Relaxed structures: amorphous As29Te44Se27

A learned potential made each cell by melting and quenching, and DFT then relaxed it at 0 K.

A cell of the glass, with its volume free (As28Se26Te43), relaxed in r2SCAN+rVV10:
97
Lattice="14.6929 0 0 0 14.6929 0 0 0 14.6929" pbc="T T T"
Te 1.744 1.198 0.132
As 12.117 4.339 0.055
As 2.911 10.105 0.296
Te 4.411 1.123 0.738
Te 7.826 3.591 0.668
Se 4.932 9.147 1.244
Te 9.817 7.393 1.463
Se 13.032 9.891 1.53
Te 2.372 4.643 1.836
Te 7.81 14.64 1.758
Te 6.477 5.642 1.861
Te 9.075 12.186 2.046
Se 4.509 12.4 2.247
Se 1.586 10.089 2.349
Te 13.727 6.786 2.354
As 13.552 13.223 2.351
Te 12.631 4.218 2.726
Te 0.819 0.296 2.938
Te 9.315 2.697 2.88
As 11.061 9.649 2.976
As 4.193 14.639 3.085
Se 11.917 0.094 3.192
Te 4.659 4.065 3.361
Te 7.875 8.979 3.84
As 2.914 11.537 3.783
Se 6.435 0.378 3.864
Te 10.177 5.16 3.956
As 10.356 13.168 4.155
Te 0.851 5.592 4.493
As 4.179 9.574 4.648
Se 11.858 11.435 4.676
Te 11.838 7.868 4.847
Te 2.961 1.989 5.186
Te 7.51 6.502 5.175
Te 6.394 10.654 5.523
Te 0.233 13.706 5.566
Te 14.273 8.928 5.7
Se 13.374 2.788 6.197
Te 9.274 0.992 6.294
As 3.571 5.773 6.286
Se 1.918 3.997 6.469
Se 4.082 13.581 6.538
As 12.964 0.459 6.697
Te 2.614 9.754 6.767
Se 8.208 3.171 7.03
As 5.916 2.356 7.117
Te 8.82 7.227 7.5
As 2.012 14.651 7.49
Se 5.378 4.662 7.625
Te 13.717 10.482 7.987
Te 9.654 10.839 8.022
Se 13.543 5.77 8.1
As 3.821 11.789 8.09
As 11.712 12.511 8.156
As 7.878 12.77 8.203
As 2.763 6.815 8.439
Te 5.108 8.117 8.369
As 13.853 3.325 8.552
Se 1.765 12.696 8.949
Te 9.647 14.68 8.862
Te 14.03 0.341 9.109
Se 12.247 8.707 9.174
As 7.029 6.526 9.303
Te 6.099 1.714 9.687
Se 11.779 2.875 9.758
Te 3.15 4.634 9.915
As 10.79 5.098 9.896
Te 3.421 1.244 10.218
As 14.394 6.526 10.243
Se 6.702 12.115 10.197
Se 12.463 12.282 10.435
Te 8.37 8.13 10.935
Se 0.785 4.524 11.091
As 11.577 10.097 11.083
Se 9.103 4.219 11.43
Te 12.298 6.066 11.834
Te 3.971 13.744 11.93
Te 4.354 9.533 11.998
As 8.338 12.165 11.985
Se 6.066 5.21 12.17
Se 10.582 0.712 12.297
As 2.883 7.407 12.255
Se 13.483 9.888 12.533
Te 8.179 0.036 12.653
As 8.263 6.13 12.687
Te 1.487 13.628 13.016
As 4.557 6.262 13.759
As 6.19 9.108 13.849
Te 6.655 11.721 13.942
Se 3.417 4.202 14.095
Te 9.836 9.336 14.097
Se 13.125 2.217 14.231
Se 1.62 8.185 14.247
As 12.321 8.569 14.248
Te 12.896 13.291 14.471
As 11.314 0.673 14.621
Te 14.481 5.516 14.554

A cell of the glass, with its volume free (As30Se28Te45), relaxed in r2SCAN+rVV10:
103
Lattice="14.908 0 0 0 14.908 0 0 0 14.908" pbc="T T T"
Te 12.771 2.373 0.059
Te 5.868 10.886 0.052
As 11.872 8.521 0.419
Te 2.771 8.485 0.717
Te 5.871 2.378 0.87
Se 14.021 7.479 0.89
Te 2.415 3.106 1.432
As 0.361 9.476 1.39
Se 12.286 10.693 1.575
Se 2.903 12.278 1.779
As 4.668 4.424 2.031
Te 14.675 13.894 1.952
Te 10.382 14.612 1.958
As 3.397 14.655 2.009
Se 10.485 7.617 2.174
Te 0.215 4.427 2.481
Te 8.765 2.855 2.654
Te 5.972 14.791 2.716
Se 7.779 5.208 2.862
As 7.943 11.133 3.017
Te 3.313 7.268 3.108
Te 12.739 0.299 3.328
Te 11.303 3.54 3.826
As 12.132 7.093 3.907
Te 5.79 12.169 4.043
Te 7.643 8.79 4.146
Se 4.665 3.899 4.367
As 3.14 9.468 4.514
Se 9.565 12.282 4.463
As 14.374 3.174 4.703
Te 1.796 1.92 4.872
As 6.693 5.08 5.023
Te 14.612 11.579 5.063
Te 2.134 12.885 5.201
Se 12.202 9.088 5.298
As 8.103 14.071 5.321
Te 10.441 5.687 5.368
Te 0.69 8.998 5.444
Se 14.563 5.328 5.86
Se 7.749 3.133 6.011
As 6.378 9.759 6.247
As 11.899 13.502 6.24
Te 10.148 0.512 6.348
Se 4.327 8.448 6.347
Se 4.258 0.27 6.676
As 1.778 0.071 6.773
Te 10.375 8.412 7.073
As 5.027 12.902 7.07
Se 13.524 0.042 7.304
As 9.262 10.892 7.295
Se 7.304 13.648 7.568
As 12.921 5.732 7.668
Se 11.549 3.785 7.995
Te 7.358 8.049 8.099
Se 11.273 11.987 8.128
Te 1.099 3.601 8.339
Te 4.47 4.072 8.293
Se 1.685 7.249 8.338
Te 7.293 4.051 8.368
As 2.279 9.596 8.441
Te 14.47 12.895 8.799
Te 13.099 9.061 9.076
Se 8.276 10.205 9.432
Se 4.282 12.513 9.352
As 14.312 5.157 9.741
As 3.221 14.665 9.73
Se 4.002 9.047 10.1
Te 0.396 10.303 10.278
Te 12.507 3.374 10.395
As 3.01 6.868 10.376
As 1.86 2.297 10.473
Te 10.809 14.649 10.629
Se 5.063 0.934 10.799
As 4.172 3.169 10.776
As 9.305 12.382 10.83
Te 10.07 7.009 10.872
Te 6.91 6.2 11.043
Te 8.927 1.551 11.219
Te 14.525 14.223 11.267
Te 12.808 7.438 11.427
Se 2.059 13.583 11.608
Te 7.005 13.017 11.737
Se 1.424 7.418 12.152
Te 0.503 3.384 12.475
As 10.286 5.025 12.585
Te 6.404 8.479 12.575
Se 12.155 10.717 12.615
As 9.776 10.815 12.707
Te 3.933 11.201 13.077
Te 6.556 4.392 13.267
Te 2.009 5.409 13.646
Se 12.164 5.803 13.733
Te 9.075 1.722 14.047
Se 0.234 10.556 14.144
As 11.257 0.329 14.393
As 2.331 12.872 14.395
As 7.29 13.097 14.363
Se 3.657 0.011 14.521
As 8.659 5.367 14.51
As 13.14 11.9 14.601
Se 9.512 12.263 14.648
Te 0.155 0.896 14.678
Te 8.154 7.897 14.699

A cell of the glass, with its volume free (As28Se26Te43), relaxed in r2SCAN+rVV10:
97
Lattice="14.6926 0 0 0 14.6926 0 0 0 14.6926" pbc="T T T"
As 7.325 10.228 0.087
Te 7.242 13.972 0.053
As 0.765 9.055 0.281
Te 10.97 2.939 0.411
Te 1.343 6.469 0.437
Te 3.375 9.59 0.395
Te 13.501 11.742 0.503
As 6.219 5.782 0.915
Se 9.359 11.093 1.028
As 13.572 5.818 1.123
As 6.199 1.287 1.385
Te 2.624 14.341 1.373
Se 4.302 4.422 1.563
As 8.741 13.229 2.075
Se 6.063 7.676 2.451
Te 8.486 1.981 2.559
Te 1.055 2.877 2.964
Se 1.409 11.571 2.981
As 3.75 7.925 3.076
Se 9.132 5.938 3.22
Te 10.867 8.816 3.152
As 13.737 12.11 3.175
Se 13.62 14.516 3.178
Se 6.723 12.96 3.35
As 1.261 0.358 3.566
Te 7.523 4.105 4.038
Te 12.049 3.433 4.318
Se 4.302 9.844 4.429
Te 8.864 10.405 4.511
Se 0.833 8.49 4.631
Te 3.814 5.931 4.9
Se 12.041 7.369 4.881
Te 4.254 1.435 5.134
As 10.495 5.465 5.14
As 2.035 10.525 5.114
Se 0.075 5.395 5.437
As 1.528 3.42 5.504
Te 4.18 13.387 5.464
Te 10.207 13.805 5.539
Te 7.611 13.017 5.843
As 9.879 1.698 6.219
As 6.748 8.337 6.238
As 1.741 6.951 6.3
Te 14.394 12.604 6.481
Se 0.095 1.79 6.607
As 12.962 3.351 6.843
As 10.034 9.739 6.788
Se 8.902 7.632 7.002
Se 7.678 1.866 7.223
Te 5.762 6.079 7.403
Te 2.201 13.428 7.42
Te 4.534 2.343 7.807
Se 11.413 1.776 8.041
Te 6.279 10.137 8.16
Te 14.307 10.132 8.151
Te 2.728 9.763 8.418
Se 8.756 10.942 8.423
Te 11.012 5.418 8.732
As 11.908 7.892 8.812
Te 12.308 13.137 8.852
As 4.389 14.659 8.996
Te 3.016 5.256 9.173
Se 14.209 7.497 9.258
As 7.881 1.444 9.601
Se 6.86 6.649 9.762
Se 6.549 14.148 9.939
As 14.163 3.595 9.997
As 0.994 14.662 10.009
As 8.088 4.657 10.112
Te 3.258 7.843 10.217
Se 6.255 2.991 10.471
As 13.58 11.42 10.473
Te 10.136 13.609 10.709
Se 3.164 0.544 10.997
Te 12.046 4.629 11.219
Te 11.227 8.715 11.241
Se 0.892 12.561 11.192
Te 13.801 1.327 11.284
Te 1.44 4.572 11.394
Te 5.001 10.833 11.525
As 13.35 7.492 12.188
Te 7.645 11.174 12.32
Te 0.576 9.388 12.376
Te 8.843 5.229 12.59
As 7.392 7.421 12.629
Te 10.398 1.442 12.738
Se 10.872 12.336 12.77
Se 5.283 6.592 13.521
Te 3.581 11.917 13.636
Se 6.211 2.346 13.911
As 4.115 3.529 14.01
Te 13.504 3.788 14.137
Te 13.826 14.275 14.222
Te 2.183 1.725 14.307
As 11.18 14.222 14.336
Te 12.159 7.658 14.592
Se 8.522 8.106 14.648

A cell of the glass, with its volume free (As30Se28Te45), relaxed in r2SCAN+rVV10:
103
Lattice="14.9212 0 0 0 14.9212 0 0 0 14.9212" pbc="T T T"
Se 7.174 4.292 0.104
Se 9.527 11.628 0.097
Se 3.727 3.559 0.217
Te 10.792 8.222 0.258
Te 3.504 14.589 0.645
Te 1.04 0.995 0.74
As 6.654 7.899 0.737
Te 9.491 3.438 0.885
Te 14.065 6.691 0.952
As 4.411 6.79 1.002
Te 0.273 11.64 1.222
Te 12.945 2.819 1.297
As 5.609 3.422 1.724
Se 6.541 12.962 1.652
Se 3.219 8.572 2.039
Te 8.529 14.457 2.607
As 13.939 4.819 2.811
Se 1.421 4.551 2.903
Se 5.037 5.453 2.933
Se 11.366 11.757 2.944
Se 6.857 8.645 2.975
As 4.871 9.993 3.202
Te 2.103 12.383 3.257
As 8.951 3.525 3.478
Te 10.481 5.635 3.512
Se 12.886 1.612 3.591
Se 12.532 8.447 3.776
Te 14.685 13.798 3.876
Se 2.639 1.494 4.138
Te 10.379 1.427 4.224
As 13.106 10.797 4.337
Se 5.579 14.39 4.534
As 10.129 12.689 4.776
As 2.922 7.488 4.863
Se 0.999 8.985 4.86
Se 8.254 11.165 4.937
As 14.249 7.243 4.977
As 2.037 3.633 5.109
Se 4.397 9.302 5.49
As 3.933 0.609 5.989
Se 11.363 5.547 5.962
Te 5.995 3.059 6.155
Te 14.557 3.237 6.168
As 10.265 7.68 6.319
Te 3.561 12.813 6.276
As 7.155 14.453 6.399
Te 0.048 14.563 6.505
Te 7.682 7.06 6.62
Te 11.698 11.245 6.553
As 7.202 11.987 6.907
Te 8.498 3.831 7.02
Se 2.744 6.373 7.007
Te 14.012 7.911 7.539
Te 11.9 0.901 7.664
Te 14.614 12.152 7.865
Se 2.795 2.307 7.996
Te 9.251 1.388 8.369
As 4.744 3.484 8.448
As 2.321 8.286 8.398
Te 5.522 14.457 8.53
Te 9.264 12.39 8.571
Se 10.519 7.912 8.738
Te 2.378 12.027 8.658
Te 0.351 4 8.755
Te 13.024 5.693 8.839
Te 4.894 8.563 9.037
As 8.138 7.838 9.136
Te 6.268 1.775 9.981
Te 0.15 14.876 10.102
As 12.477 0.396 10.236
Se 12.005 12.962 10.342
As 10.064 4.82 10.429
As 1.693 6.971 10.441
Se 7.911 5.927 10.597
Se 14.291 9.543 10.613
Te 4.122 6.046 10.837
Te 7.913 12.286 11.026
As 1.678 9.323 11.483
Te 10.674 9.853 11.515
Te 8.696 0.135 11.567
Te 4.752 12.054 11.639
Se 2.959 3.771 11.697
Te 5.112 9.271 11.82
As 11.516 6.199 11.99
Se 0.537 1.481 12.143
Te 9.601 3.007 12.254
Te 2.006 12.289 12.434
As 12.989 9.247 12.667
As 11.372 12.707 12.699
Te 12.794 4.015 12.77
Te 4.268 0.334 12.964
As 4.778 2.987 13.066
Te 0.18 5.324 13.712
Se 9.862 6.359 13.743
As 9.14 9.643 13.746
Se 13.214 11.438 13.665
As 14.909 14.615 13.655
Se 1.433 8.795 13.808
Te 12.258 14.861 14.068
As 7.475 12.724 14.384
Te 8.59 0.246 14.473
Te 5.737 10.126 14.644
As 2.357 10.904 14.687

A cell of the glass, with its volume free (As28Se26Te43), relaxed in r2SCAN+rVV10:
97
Lattice="14.5377 0 0 0 14.5377 0 0 0 14.5377" pbc="T T T"
Te 13.891 2.978 0.011
As 9.437 6.194 0.001
Te 3.71 5.97 0.072
As 11.544 9.082 0.115
Se 7.08 5.65 0.182
As 12.671 5.259 0.795
Se 9.282 8.463 0.846
Te 11.138 0.824 0.91
Te 1.322 7.037 0.917
Te 5.547 9.55 0.918
Se 11.416 11.341 0.982
As 8.571 0.324 1.522
Se 10.484 4.84 1.72
Se 7.819 2.623 1.777
Se 4.524 11.666 1.796
Te 0.932 11.266 1.881
Te 1.275 14.1 1.936
Te 13.055 8.336 2.286
Te 0.961 2.995 2.416
Te 4.526 7.618 2.705
As 13.004 10.933 2.813
Se 5.507 0.103 2.869
Te 8.273 11.768 2.975
Se 4.551 3.445 3.195
As 13.056 2.432 3.279
As 7.1 7.613 3.477
As 5.788 12.399 3.78
As 11.638 13.82 4.087
As 3.016 4.974 4.276
Se 9.994 1.094 4.357
Se 7.193 5.36 4.407
Se 13.607 0.594 4.747
As 4.859 1.542 4.731
Te 12.489 4.464 4.833
Te 10.409 8.896 4.911
As 0.515 9.541 5.158
Se 6.579 9.085 5.334
As 8.482 10.603 5.327
As 8.041 0.015 5.355
As 2.939 10.119 5.4
Te 1.791 2.982 5.491
Te 2.526 12.725 5.578
Se 7.027 2.174 5.655
Se 0.673 7.238 5.783
Te 9.144 5.393 6.118
Te 4.473 6.092 6.204
Se 11.336 12.646 6.216
Te 13.984 4.02 7.109
As 13.567 12.443 7.16
Te 6.145 12.506 7.223
Se 13.913 10.06 7.26
As 2.368 6.999 7.557
Te 10.411 8.642 7.65
As 8.107 7.256 7.717
Te 1.131 0.697 7.877
Te 11.131 1.042 7.901
Te 3.172 9.471 7.922
Te 8.567 14.175 7.937
As 2.534 13.001 8.233
As 4.627 14.327 8.247
Te 4.961 3.41 8.61
Te 11.601 5.16 8.614
Te 9.694 3.102 8.915
Te 2.306 2.756 9.441
As 12.558 12.7 9.486
Se 7.191 10.174 9.637
As 9.366 11.252 9.639
Te 8.26 6.148 10.136
Te 14.286 6.897 10.058
Se 6.408 2.25 10.328
Te 13.041 10.258 10.295
Te 5.469 6.18 10.411
Te 14.486 13.982 10.836
Te 5.109 14.115 10.847
Se 8.962 13.244 10.948
Te 3.801 11.595 11.133
Se 1.613 8.174 11.337
Te 10.588 9.641 11.447
Se 12.072 1.637 11.705
Te 9.788 2.749 11.787
Te 14.346 4.732 11.937
As 7.364 9.247 11.867
Te 2.889 4.857 12.036
Se 5.176 8.327 11.998
As 3.977 2.323 12.175
Te 11.977 5.979 12.869
Se 1.887 1.386 13.149
Se 6.691 11.236 13.108
As 11.236 14.319 13.053
As 8.804 12.477 13.249
Te 13.527 12.958 13.196
Te 0.575 8.983 13.503
Te 2.345 11.821 13.476
Se 7.457 14.374 13.923
As 7.281 3.267 14.074
Se 5.018 2.494 14.371
As 3.017 14.238 14.471
